Relaxed structures: P6/mmm YCu5(0001) on P-3m1 Mg3Sb2(01-11)

7 cells of YCu5(0001) on 4 of Mg3Sb2(01-11), with [1-100] along [1-213]; the film is strained by +1.6% and −2.5% in the plane and +0.6% along its normal. The learned potential PET-MAD placed the film on the substrate, for up to three pairs of terminations. DFT then relaxed up to 6 Å on each side of the interface, with the rest of the substrate held and the rest of the film rigid, and the same atoms of each slab alone.

The interface (105 Cu, 84 Mg, 56 Sb and 21 Y atoms), relaxed in r2SCAN+rVV10:
266
Lattice="-2.2795 8.2143 0 -15.9567 -8.2143 0 0 0 48" pbc="T T F"
Sb -13.682 -2.94 6.559
Sb -9.123 -2.94 6.559
Sb -6.843 5.274 6.559
Sb -2.284 5.274 6.559
Mg -15.963 -2.638 8.037
Mg -11.404 -2.638 8.037
Mg -6.845 -2.638 8.037
Mg -4.565 5.576 8.037
Mg -13.684 -0.598 8.155
Mg -9.125 -0.598 8.155
Mg -4.566 -0.598 8.155
Mg -2.286 7.616 8.155
Mg -13.68 -4.913 8.61
Mg -11.4 3.302 8.61
Mg -6.841 3.302 8.61
Mg -2.282 3.302 8.61
Sb -15.964 0.431 9.444
Sb -11.405 0.431 9.444
Sb -6.846 0.431 9.444
Sb -2.287 0.431 9.444
Sb -15.96 -4.318 10.351
Sb -11.4 -4.318 10.351
Sb -9.121 3.896 10.351
Sb -4.562 3.896 10.351
Mg -15.955 -1.599 11.461
Mg -11.396 -1.599 11.461
Mg -6.837 -1.599 11.461
Mg -4.557 6.615 11.461
Mg -15.944 -6.972 11.659
Mg -13.664 1.242 11.659
Mg -9.105 1.242 11.659
Mg -4.546 1.242 11.659
Mg -13.679 -3.96 11.905
Mg -9.12 -3.96 11.905
Mg -6.84 4.254 11.905
Mg -2.281 4.254 11.905
Sb -13.677 -1.427 13.191
Sb -9.118 -1.426 13.191
Sb -4.559 -1.426 13.191
Sb -2.28 6.788 13.191
Sb -13.677 -6.137 13.611
Sb -11.398 2.078 13.611
Sb -6.839 2.078 13.611
Sb -2.28 2.078 13.611
Mg -13.677 -3.573 15.016
Mg -9.118 -3.573 15.016
Mg -6.839 4.641 15.016
Mg -2.28 4.641 15.016
Mg -15.957 -0.623 15.132
Mg -11.398 -0.623 15.132
Mg -6.839 -0.623 15.132
Mg -2.28 -0.623 15.132
Mg -15.957 -5.887 15.248
Mg -13.677 2.327 15.248
Mg -9.118 2.327 15.248
Mg -4.559 2.327 15.248
Sb -15.957 -3.324 16.653
Sb -11.398 -3.324 16.653
Sb -6.839 -3.324 16.653
Sb -4.559 4.89 16.653
Sb -15.957 -8.034 17.073
Sb -13.677 0.18 17.073
Sb -9.118 0.18 17.073
Sb -4.559 0.18 17.073
Mg -15.957 -5.471 18.478
Mg -11.398 -5.471 18.478
Mg -9.118 2.743 18.478
Mg -4.559 2.743 18.478
Mg -13.677 -2.521 18.595
Mg -9.118 -2.521 18.595
Mg -6.839 5.693 18.595
Mg -2.28 5.693 18.595
Mg -15.957 0.429 18.711
Mg -11.398 0.429 18.711
Mg -6.839 0.429 18.711
Mg -2.28 0.429 18.711
Sb -13.677 -5.222 20.116
Sb -11.398 2.992 20.116
Sb -6.839 2.992 20.116
Sb -2.28 2.992 20.116
Sb -15.957 -1.718 20.536
Sb -11.398 -1.718 20.536
Sb -6.839 -1.718 20.536
Sb -4.559 6.497 20.536
Mg -15.957 0.845 21.941
Mg -11.398 0.845 21.941
Mg -6.839 0.845 21.941
Mg -2.28 0.845 21.941
Mg -15.957 -4.419 22.057
Mg -11.398 -4.419 22.057
Mg -9.118 3.796 22.057
Mg -4.559 3.796 22.057
Mg -13.677 -1.469 22.173
Mg -9.118 -1.469 22.173
Mg -4.559 -1.469 22.173
Mg -2.28 6.746 22.173
Sb -15.957 -7.12 23.578
Sb -13.677 1.094 23.578
Sb -9.118 1.094 23.578
Sb -4.559 1.095 23.578
Sb -13.677 -3.616 23.998
Sb -9.118 -3.615 23.998
Sb -6.839 4.599 23.998
Sb -2.28 4.599 23.998
Mg -9.275 -1.059 25.383
Mg -13.78 -1.049 25.415
Mg -4.545 -1.039 25.421
Mg -2.338 7.157 25.381
Mg -13.712 -6.363 25.489
Mg -2.348 1.83 25.477
Mg -11.231 1.914 25.512
Mg -6.738 1.954 25.528
Mg -11.417 -3.425 25.639
Mg -6.837 -3.371 25.587
Mg -4.56 4.868 25.622
Mg -15.964 -3.465 25.656
Sb -6.951 -0.845 26.804
Sb -2.272 -0.845 27.008
Sb -16.106 -0.867 27.077
Sb -11.526 -0.893 27.085
Sb -11.066 -5.58 27.417
Sb -4.57 2.767 27.425
Sb -15.809 -5.636 27.511
Sb -8.797 2.87 27.519
Mg -13.952 -0.143 28.733
Mg -16.278 -3.113 28.784
Mg -6.214 0.916 28.765
Mg -2.313 1.539 28.768
Mg -11 -3.095 28.909
Mg -6.53 -2.656 28.879
Mg -9.89 0.706 28.869
Mg -5.17 5.244 28.854
Mg -13.383 -5.315 28.97
Mg -15.187 -7.638 29.781
Mg -12.507 2.124 30.105
Mg -7.667 3.114 30.114
Sb -13.756 -2.7 30.232
Sb -4.083 -0.433 30.228
Sb -2.702 4.344 30.197
Sb -8.917 -1.625 30.283
Cu -15.008 1.365 31.205
Cu -15.623 -0.954 31.327
Cu -1.579 0.189 31.321
Cu -8.286 0.791 31.339
Cu -0.943 2.511 31.333
Cu -7.002 5.402 31.255
Cu -14.479 -5.115 31.435
Cu -12.032 -4.506 31.383
Cu -7.137 -3.358 31.426
Cu -6.484 -0.992 31.384
Cu -13.169 -0.297 31.382
Cu -10.772 0.239 31.395
Cu -5.891 1.373 31.42
Cu -3.374 1.957 31.42
Cu -10.104 2.529 31.371
Cu -5.207 3.699 31.366
Cu -4.542 6.045 31.408
Cu -2.083 6.664 31.435
Cu -9.619 -3.922 31.489
Cu -16.247 -3.321 31.464
Cu -11.386 -2.137 31.481
Y -15.142 -7.446 33.157
Y -12.516 1.954 33.293
Y -7.607 3.112 33.273
Cu -13.031 -5.536 33.416
Cu -15.909 -4.734 33.429
Y -13.832 -2.743 33.394
Cu -6.09 -2.363 33.432
Cu -16.613 -1.931 33.445
Y -8.969 -1.586 33.439
Cu -11.772 -0.759 33.448
Y -4.063 -0.385 33.375
Cu -14.622 0.037 33.399
Cu -6.902 0.357 33.446
Cu -9.673 1.165 33.428
Cu -1.955 1.544 33.433
Cu -4.813 2.341 33.418
Cu -10.423 3.881 33.437
Y -2.748 4.304 33.355
Cu -5.598 5.085 33.424
Cu -3.537 7.052 33.43
Cu -11.058 -3.543 33.475
Cu -14.475 -5.111 35.416
Cu -12.041 -4.522 35.444
Cu -9.588 -3.935 35.429
Cu -16.26 -3.338 35.419
Cu -7.139 -3.343 35.428
Cu -11.395 -2.157 35.44
Cu -15.612 -0.98 35.434
Cu -6.496 -0.999 35.434
Cu -13.182 -0.387 35.426
Cu -10.731 0.196 35.434
Cu -1.615 0.182 35.434
Cu -8.283 0.772 35.445
Cu -14.964 1.356 35.427
Cu -5.842 1.356 35.421
Cu -3.401 1.947 35.427
Cu -10.066 2.53 35.428
Cu -0.958 2.527 35.435
Cu -5.191 3.702 35.421
Cu -6.982 5.457 35.437
Cu -4.545 6.05 35.426
Cu -2.099 6.643 35.418
Y -15.125 -7.443 37.411
Cu -13.046 -5.492 37.44
Cu -15.899 -4.702 37.44
Cu -11.014 -3.528 37.44
Y -13.822 -2.749 37.411
Cu -6.13 -2.355 37.44
Cu -16.628 -1.972 37.44
Y -8.938 -1.576 37.411
Cu -11.743 -0.798 37.44
Y -4.053 -0.402 37.411
Cu -14.597 -0.008 37.44
Cu -6.859 0.375 37.44
Cu -9.712 1.166 37.44
Cu -1.974 1.549 37.44
Y -12.52 1.945 37.411
Cu -4.827 2.339 37.44
Y -7.635 3.118 37.411
Cu -10.441 3.896 37.44
Y -2.75 4.292 37.411
Cu -5.556 5.069 37.44
Cu -3.525 7.033 37.44
Cu -12.031 -4.51 39.45
Cu -7.146 -3.337 39.45
Cu -15.613 -0.99 39.45
Cu -10.729 0.184 39.45
Cu -5.844 1.357 39.45
Cu -0.959 2.531 39.45
Cu -4.541 6.051 39.45
Cu -14.473 -5.097 39.454
Cu -9.588 -3.923 39.454
Cu -16.265 -3.337 39.45
Cu -11.38 -2.164 39.45
Cu -6.495 -0.99 39.45
Cu -13.17 -0.403 39.454
Cu -1.61 0.183 39.45
Cu -8.286 0.771 39.454
Cu -14.962 1.357 39.45
Cu -3.401 1.944 39.454
Cu -10.077 2.53 39.45
Cu -5.193 3.704 39.45
Cu -6.983 5.464 39.454
Cu -2.098 6.638 39.454
Y -15.13 -7.443 41.276
Y -13.828 -2.749 41.276
Y -8.943 -1.576 41.276
Y -4.058 -0.402 41.276
Y -12.525 1.945 41.276
Y -7.641 3.118 41.276
Y -2.756 4.292 41.276
Cu -13.023 -5.499 41.475
Cu -15.93 -4.693 41.474
Cu -11.045 -3.52 41.474
Cu -6.16 -2.346 41.474
Cu -16.605 -1.979 41.475
Cu -11.72 -0.805 41.475
Cu -14.627 0.001 41.474
Cu -6.836 0.368 41.475
Cu -9.742 1.174 41.474
Cu -1.951 1.542 41.475
Cu -4.858 2.348 41.474
Cu -10.418 3.889 41.475
Cu -5.533 5.062 41.475
Cu -3.555 7.042 41.474

The strained slab of P6/mmm YCu5(0001) alone (105 Cu and 21 Y atoms), relaxed in r2SCAN+rVV10:
126
Lattice="-2.2795 8.2143 0 -15.9567 -8.2143 0 0 0 23.04" pbc="T T F"
Cu -14.479 -5.102 6.533
Cu -12.037 -4.515 6.511
Cu -9.594 -3.928 6.533
Cu -16.27 -3.342 6.505
Cu -7.152 -3.341 6.511
Cu -11.385 -2.168 6.505
Cu -15.619 -0.995 6.51
Cu -6.5 -0.995 6.505
Cu -13.176 -0.407 6.533
Cu -10.734 0.179 6.51
Cu -1.616 0.179 6.505
Cu -8.291 0.766 6.533
Cu -14.967 1.352 6.505
Cu -5.849 1.352 6.51
Cu -3.407 1.94 6.533
Cu -10.083 2.526 6.505
Cu -0.964 2.526 6.511
Cu -5.198 3.699 6.505
Cu -6.989 5.46 6.533
Cu -4.547 6.046 6.511
Cu -2.104 6.634 6.533
Y -15.13 -7.448 8.351
Y -13.827 -2.754 8.351
Y -8.943 -1.581 8.351
Y -4.058 -0.407 8.351
Y -12.525 1.94 8.351
Y -7.64 3.113 8.351
Y -2.755 4.286 8.351
Cu -13.054 -5.499 8.482
Cu -15.904 -4.705 8.482
Cu -11.019 -3.531 8.482
Cu -6.134 -2.358 8.482
Cu -16.636 -1.978 8.482
Cu -11.751 -0.804 8.482
Cu -14.601 -0.011 8.482
Cu -6.866 0.369 8.482
Cu -9.716 1.163 8.482
Cu -1.981 1.542 8.482
Cu -4.832 2.336 8.482
Cu -10.448 3.889 8.482
Cu -5.564 5.063 8.482
Cu -3.529 7.03 8.482
Cu -14.478 -5.101 10.467
Cu -12.036 -4.515 10.472
Cu -9.593 -3.928 10.467
Cu -16.269 -3.341 10.476
Cu -7.151 -3.341 10.472
Cu -11.384 -2.168 10.476
Cu -15.618 -0.994 10.472
Cu -6.5 -0.994 10.476
Cu -13.175 -0.408 10.467
Cu -10.733 0.179 10.472
Cu -1.615 0.179 10.477
Cu -8.291 0.766 10.467
Cu -14.966 1.353 10.477
Cu -5.848 1.353 10.472
Cu -3.406 1.939 10.467
Cu -10.082 2.526 10.477
Cu -0.964 2.526 10.472
Cu -5.197 3.7 10.477
Cu -6.988 5.46 10.467
Cu -4.546 6.046 10.472
Cu -2.103 6.633 10.467
Y -15.13 -7.448 12.45
Cu -13.051 -5.497 12.479
Cu -15.904 -4.707 12.479
Cu -11.019 -3.533 12.479
Y -13.827 -2.754 12.45
Cu -6.135 -2.36 12.479
Cu -16.633 -1.976 12.479
Y -8.942 -1.58 12.45
Cu -11.748 -0.803 12.479
Y -4.058 -0.407 12.45
Cu -14.601 -0.013 12.479
Cu -6.863 0.37 12.479
Cu -9.717 1.161 12.479
Cu -1.979 1.544 12.479
Y -12.524 1.94 12.45
Cu -4.832 2.334 12.479
Y -7.64 3.113 12.45
Cu -10.445 3.891 12.479
Y -2.755 4.287 12.45
Cu -5.561 5.064 12.479
Cu -3.529 7.028 12.479
Cu -14.478 -5.102 14.493
Cu -12.036 -4.515 14.489
Cu -9.593 -3.928 14.493
Cu -16.269 -3.342 14.489
Cu -7.151 -3.341 14.489
Cu -11.384 -2.168 14.489
Cu -15.618 -0.994 14.489
Cu -6.5 -0.995 14.489
Cu -13.175 -0.408 14.493
Cu -10.733 0.179 14.489
Cu -1.615 0.178 14.489
Cu -8.29 0.766 14.493
Cu -14.967 1.352 14.489
Cu -5.849 1.353 14.489
Cu -3.406 1.939 14.493
Cu -10.082 2.525 14.489
Cu -0.964 2.526 14.489
Cu -5.197 3.699 14.489
Cu -6.988 5.46 14.493
Cu -4.546 6.046 14.489
Cu -2.103 6.633 14.493
Y -15.135 -7.448 16.315
Y -13.832 -2.754 16.315
Y -8.948 -1.581 16.315
Y -4.063 -0.407 16.315
Y -12.53 1.94 16.315
Y -7.645 3.113 16.315
Y -2.761 4.287 16.315
Cu -13.028 -5.504 16.514
Cu -15.934 -4.698 16.513
Cu -11.05 -3.524 16.513
Cu -6.165 -2.351 16.513
Cu -16.61 -1.983 16.514
Cu -11.725 -0.81 16.514
Cu -14.632 -0.004 16.513
Cu -6.84 0.364 16.514
Cu -9.747 1.169 16.513
Cu -1.956 1.537 16.514
Cu -4.862 2.343 16.513
Cu -10.422 3.884 16.514
Cu -5.538 5.057 16.514
Cu -3.56 7.037 16.513

The interface (105 Cu, 84 Mg, 56 Sb and 21 Y atoms), relaxed in r2SCAN+rVV10:
266
Lattice="-2.2795 8.2143 0 -15.9567 -8.2143 0 0 0 50.4" pbc="T T F"
Sb -13.682 -2.94 7.536
Sb -9.123 -2.94 7.536
Sb -6.843 5.274 7.536
Sb -2.284 5.274 7.536
Mg -15.963 -2.638 9.014
Mg -11.404 -2.638 9.014
Mg -6.845 -2.638 9.014
Mg -4.565 5.576 9.014
Mg -13.684 -0.598 9.132
Mg -9.125 -0.598 9.132
Mg -4.566 -0.598 9.132
Mg -2.286 7.616 9.132
Mg -13.68 -4.913 9.587
Mg -11.4 3.302 9.587
Mg -6.841 3.302 9.587
Mg -2.282 3.302 9.587
Sb -15.964 0.431 10.421
Sb -11.405 0.431 10.421
Sb -6.846 0.431 10.421
Sb -2.287 0.431 10.421
Sb -15.96 -4.318 11.329
Sb -11.4 -4.318 11.329
Sb -9.121 3.896 11.329
Sb -4.562 3.896 11.329
Mg -15.955 -1.599 12.438
Mg -11.396 -1.599 12.438
Mg -6.837 -1.599 12.438
Mg -4.557 6.615 12.438
Mg -15.944 -6.972 12.636
Mg -13.664 1.242 12.636
Mg -9.105 1.242 12.636
Mg -4.546 1.242 12.636
Mg -13.679 -3.96 12.882
Mg -9.12 -3.96 12.882
Mg -6.84 4.254 12.882
Mg -2.281 4.254 12.882
Sb -13.677 -1.427 14.168
Sb -9.118 -1.426 14.168
Sb -4.559 -1.426 14.168
Sb -2.28 6.788 14.168
Sb -13.677 -6.137 14.588
Sb -11.398 2.078 14.588
Sb -6.839 2.078 14.588
Sb -2.28 2.078 14.588
Mg -13.677 -3.573 15.993
Mg -9.118 -3.573 15.993
Mg -6.839 4.641 15.993
Mg -2.28 4.641 15.993
Mg -15.957 -0.623 16.11
Mg -11.398 -0.623 16.11
Mg -6.839 -0.623 16.11
Mg -2.28 -0.623 16.11
Mg -15.957 -5.887 16.226
Mg -13.677 2.327 16.226
Mg -9.118 2.327 16.226
Mg -4.559 2.327 16.226
Sb -15.957 -3.324 17.631
Sb -11.398 -3.324 17.631
Sb -6.839 -3.324 17.631
Sb -4.559 4.89 17.631
Sb -15.957 -8.034 18.051
Sb -13.677 0.18 18.051
Sb -9.118 0.18 18.051
Sb -4.559 0.18 18.051
Mg -15.957 -5.471 19.456
Mg -11.398 -5.471 19.456
Mg -9.118 2.743 19.456
Mg -4.559 2.743 19.456
Mg -13.677 -2.521 19.572
Mg -9.118 -2.521 19.572
Mg -6.839 5.693 19.572
Mg -2.28 5.693 19.572
Mg -15.957 0.429 19.688
Mg -11.398 0.429 19.688
Mg -6.839 0.429 19.688
Mg -2.28 0.429 19.688
Sb -13.677 -5.222 21.093
Sb -11.398 2.992 21.093
Sb -6.839 2.992 21.093
Sb -2.28 2.992 21.093
Sb -15.957 -1.718 21.513
Sb -11.398 -1.718 21.513
Sb -6.839 -1.718 21.513
Sb -4.559 6.497 21.513
Mg -15.957 0.845 22.918
Mg -11.398 0.845 22.918
Mg -6.839 0.845 22.918
Mg -2.28 0.845 22.918
Mg -15.957 -4.419 23.034
Mg -11.398 -4.419 23.034
Mg -9.118 3.796 23.034
Mg -4.559 3.796 23.034
Mg -13.677 -1.469 23.15
Mg -9.118 -1.469 23.15
Mg -4.559 -1.469 23.15
Mg -2.28 6.746 23.15
Sb -15.957 -7.12 24.555
Sb -13.677 1.094 24.555
Sb -9.118 1.094 24.555
Sb -4.559 1.095 24.555
Sb -13.677 -3.616 24.975
Sb -9.118 -3.615 24.975
Sb -6.839 4.599 24.975
Sb -2.28 4.599 24.975
Mg -4.557 -1.082 26.309
Mg -2.195 7.157 26.335
Mg -13.682 -1.031 26.42
Mg -9.12 -1.037 26.38
Mg -2.284 1.895 26.428
Mg -13.738 -6.381 26.528
Mg -11.439 1.858 26.465
Mg -6.854 1.869 26.512
Mg -4.561 4.844 26.502
Mg -15.958 -3.459 26.584
Mg -11.406 -3.408 26.622
Mg -6.84 -3.409 26.643
Sb -6.831 -0.775 27.904
Sb -2.201 -0.757 27.871
Sb -15.966 -0.829 28.002
Sb -11.372 -0.722 27.978
Sb -4.618 2.725 28.415
Sb -16.039 -5.696 28.479
Sb -11.582 -5.543 28.568
Sb -9.098 2.772 28.667
Mg -4.523 0.079 29.325
Mg -4.478 5.249 29.515
Mg -15.915 -3.144 29.56
Mg -11.484 -2.984 29.734
Mg -6.613 -2.835 29.794
Mg -17.955 -0.116 30.114
Mg -13.053 0.379 30.248
Mg -11.59 3.045 30.298
Mg -9.748 0.527 30.409
Mg -2.42 2.472 30.418
Mg -6.77 2.683 30.421
Mg -13.924 -5.639 30.453
Sb -9.063 -2.342 30.918
Sb -13.759 -2.3 30.994
Sb -2.217 5.327 31.014
Sb -4.25 -2.078 31.057
Cu -11.622 1.418 32.501
Cu -16.497 0.502 32.72
Cu -10.014 -4.03 32.799
Cu -2.925 -0.663 32.82
Cu -13.634 -0.414 32.78
Cu -3.702 1.876 32.841
Cu -14.793 -5.114 32.934
Cu -8.59 0.656 32.859
Cu -1.803 3.728 32.907
Cu -2.593 6.867 32.897
Cu -12.788 -3.345 33.004
Y -5.796 -0.077 33.038
Cu -6.711 2.599 32.961
Y -9.546 3.275 32.985
Cu -7.821 -2.061 33.051
Y -4.621 4.633 33.098
Cu -7.613 5.204 33.053
Y -11.992 -5.982 33.239
Y -15.8 -2.352 33.213
Y -10.819 -1.233 33.171
Y -0.945 1.219 33.378
Cu -12.535 0.5 34.837
Cu -11.851 2.837 34.839
Cu -16.305 -4.679 34.95
Cu -11.386 -3.603 34.938
Cu -13.235 -1.816 34.928
Cu -4.087 -1.835 34.931
Cu -17.44 -0.605 34.93
Cu -15.007 -0.058 34.889
Cu -3.469 0.508 34.936
Cu -10.129 1.08 34.884
Cu -5.226 2.243 34.919
Cu -2.199 5.245 34.917
Cu -3.961 6.978 34.928
Cu -14.467 -6.489 34.988
Cu -13.871 -4.156 35.014
Cu -8.976 -3.042 34.964
Cu -6.54 -2.431 35.029
Cu -8.349 -0.669 34.964
Cu -7.678 1.646 34.979
Cu -2.838 2.907 34.971
Cu -7.008 3.992 34.997
Cu -10.018 -4.023 36.94
Cu -13.563 -0.428 36.918
Cu -16.421 0.311 36.942
Cu -11.568 1.495 36.899
Cu -3.812 1.884 36.949
Cu -1.768 3.87 36.947
Cu -2.52 6.602 36.933
Cu -14.923 -5.136 36.971
Cu -12.806 -3.182 36.954
Cu -7.955 -2.027 36.982
Y -10.753 -1.252 36.993
Cu -3.053 -0.841 36.955
Y -5.883 -0.07 36.96
Cu -8.721 0.704 36.963
Cu -6.644 2.659 36.975
Y -9.476 3.44 36.966
Y -4.598 4.625 36.982
Cu -7.395 5.399 36.97
Y -12.098 -5.934 37.074
Y -15.636 -2.396 37.054
Y -1.004 1.124 37.106
Cu -14.515 -6.519 38.97
Cu -16.305 -4.758 38.976
Cu -13.863 -4.17 38.97
Cu -11.42 -3.585 38.976
Cu -8.979 -2.997 38.97
Cu -6.536 -2.411 38.976
Cu -13.213 -1.825 38.97
Cu -4.094 -1.823 38.97
Cu -17.445 -0.65 38.97
Cu -8.328 -0.651 38.97
Cu -15.002 -0.064 38.976
Cu -12.561 0.523 38.97
Cu -3.443 0.522 38.97
Cu -10.118 1.109 38.976
Cu -7.676 1.697 38.97
Cu -5.233 2.283 38.976
Cu -11.91 2.869 38.97
Cu -2.791 2.87 38.97
Cu -7.025 4.043 38.97
Cu -2.14 5.216 38.97
Cu -3.93 6.976 38.976
Y -12.074 -5.93 41.04
Cu -14.869 -5.154 40.964
Cu -9.984 -3.981 40.964
Cu -12.857 -3.184 40.965
Y -15.656 -2.409 41.04
Cu -7.973 -2.01 40.965
Y -10.771 -1.236 41.04
Cu -3.088 -0.837 40.965
Cu -13.566 -0.46 40.964
Y -5.886 -0.062 41.04
Cu -16.439 0.337 40.965
Cu -8.682 0.713 40.964
Y -1.002 1.111 41.04
Cu -11.555 1.51 40.965
Cu -3.797 1.887 40.964
Cu -6.67 2.683 40.965
Y -9.469 3.458 41.04
Cu -1.785 3.857 40.965
Y -4.584 4.632 41.04
Cu -7.379 5.407 40.964
Cu -2.495 6.58 40.964
Cu -14.518 -6.516 42.931
Cu -16.309 -4.758 42.894
Cu -13.867 -4.169 42.931
Cu -11.424 -3.585 42.894
Cu -8.982 -2.995 42.931
Cu -6.539 -2.411 42.894
Cu -13.215 -1.822 42.931
Cu -4.097 -1.822 42.931
Cu -17.449 -0.649 42.931
Cu -8.33 -0.649 42.931
Cu -15.006 -0.064 42.894
Cu -12.564 0.525 42.931
Cu -3.446 0.525 42.931
Cu -10.121 1.109 42.894
Cu -7.679 1.698 42.931
Cu -5.237 2.283 42.894
Cu -11.913 2.872 42.931
Cu -2.795 2.872 42.931
Cu -7.028 4.045 42.931
Cu -2.143 5.219 42.931
Cu -3.934 6.976 42.894

The strained slab of P6/mmm YCu5(0001) alone (105 Cu and 21 Y atoms), relaxed in r2SCAN+rVV10:
126
Lattice="-2.2795 8.2143 0 -15.9567 -8.2143 0 0 0 23.04" pbc="T T F"
Cu -14.86 -5.166 6.535
Cu -9.975 -3.992 6.535
Cu -12.87 -3.197 6.534
Cu -7.985 -2.024 6.534
Cu -3.101 -0.85 6.534
Cu -13.558 -0.472 6.535
Cu -16.452 0.323 6.534
Cu -8.673 0.702 6.535
Cu -11.568 1.497 6.534
Cu -3.788 1.875 6.535
Cu -6.683 2.67 6.534
Cu -1.798 3.844 6.534
Cu -7.37 5.395 6.535
Cu -2.486 6.569 6.535
Y -12.074 -5.942 6.712
Y -15.656 -2.421 6.712
Y -10.771 -1.248 6.712
Y -5.886 -0.074 6.712
Y -1.002 1.099 6.712
Y -9.469 3.446 6.712
Y -4.584 4.62 6.712
Cu -16.307 -4.769 8.529
Cu -13.865 -4.182 8.546
Cu -11.422 -3.595 8.529
Cu -8.98 -3.008 8.546
Cu -6.538 -2.422 8.529
Cu -4.095 -1.835 8.546
Cu -17.447 -0.662 8.546
Cu -15.005 -0.075 8.529
Cu -12.562 0.512 8.546
Cu -10.12 1.098 8.529
Cu -7.677 1.685 8.546
Cu -5.235 2.272 8.529
Cu -2.793 2.859 8.546
Cu -3.933 6.966 8.529
Cu -14.516 -6.529 8.551
Cu -13.214 -1.835 8.551
Cu -8.329 -0.662 8.551
Cu -3.444 0.512 8.551
Cu -11.911 2.859 8.551
Cu -7.026 4.032 8.551
Cu -2.142 5.206 8.551
Y -12.073 -5.943 10.554
Cu -14.893 -5.158 10.552
Cu -10.009 -3.985 10.552
Cu -12.835 -3.207 10.552
Y -15.656 -2.422 10.554
Cu -7.95 -2.033 10.552
Y -10.771 -1.249 10.554
Cu -3.065 -0.86 10.552
Cu -13.591 -0.464 10.552
Y -5.886 -0.075 10.554
Cu -16.417 0.314 10.552
Cu -8.706 0.709 10.552
Y -1.001 1.098 10.554
Cu -11.532 1.487 10.552
Cu -3.821 1.883 10.552
Cu -6.647 2.661 10.552
Y -9.468 3.445 10.554
Cu -1.763 3.834 10.552
Y -4.583 4.619 10.554
Cu -7.404 5.403 10.552
Cu -2.519 6.577 10.552
Cu -14.515 -6.53 12.555
Cu -16.305 -4.77 12.561
Cu -13.864 -4.182 12.555
Cu -11.421 -3.596 12.561
Cu -8.979 -3.008 12.555
Cu -6.536 -2.423 12.561
Cu -13.213 -1.836 12.555
Cu -4.094 -1.835 12.555
Cu -17.446 -0.661 12.555
Cu -8.328 -0.662 12.555
Cu -15.003 -0.076 12.561
Cu -12.561 0.512 12.555
Cu -3.443 0.511 12.555
Cu -10.118 1.098 12.561
Cu -7.676 1.686 12.555
Cu -5.233 2.271 12.561
Cu -11.91 2.858 12.555
Cu -2.792 2.859 12.555
Cu -7.026 4.031 12.555
Cu -2.141 5.205 12.555
Cu -3.931 6.965 12.561
Cu -14.87 -5.166 14.548
Cu -9.985 -3.992 14.548
Cu -12.858 -3.195 14.549
Cu -7.973 -2.022 14.549
Cu -3.088 -0.848 14.549
Cu -13.567 -0.472 14.548
Cu -16.44 0.325 14.549
Cu -8.682 0.702 14.548
Cu -11.555 1.499 14.549
Cu -3.798 1.875 14.548
Cu -6.67 2.672 14.549
Cu -1.786 3.846 14.549
Cu -7.38 5.396 14.548
Cu -2.495 6.569 14.548
Y -12.074 -5.941 14.624
Y -15.656 -2.421 14.624
Y -10.771 -1.247 14.624
Y -5.887 -0.074 14.624
Y -1.002 1.1 14.624
Y -9.469 3.447 14.624
Y -4.584 4.62 14.624
Cu -14.518 -6.527 16.516
Cu -16.309 -4.77 16.478
Cu -13.867 -4.18 16.516
Cu -11.425 -3.596 16.478
Cu -8.982 -3.007 16.516
Cu -6.54 -2.423 16.478
Cu -13.216 -1.833 16.516
Cu -4.098 -1.833 16.516
Cu -17.449 -0.66 16.516
Cu -8.331 -0.66 16.516
Cu -15.007 -0.076 16.478
Cu -12.564 0.514 16.516
Cu -3.446 0.514 16.516
Cu -10.122 1.098 16.478
Cu -7.68 1.687 16.516
Cu -5.237 2.271 16.478
Cu -11.913 2.86 16.516
Cu -2.795 2.86 16.516
Cu -7.028 4.034 16.516
Cu -2.144 5.207 16.516
Cu -3.935 6.965 16.478
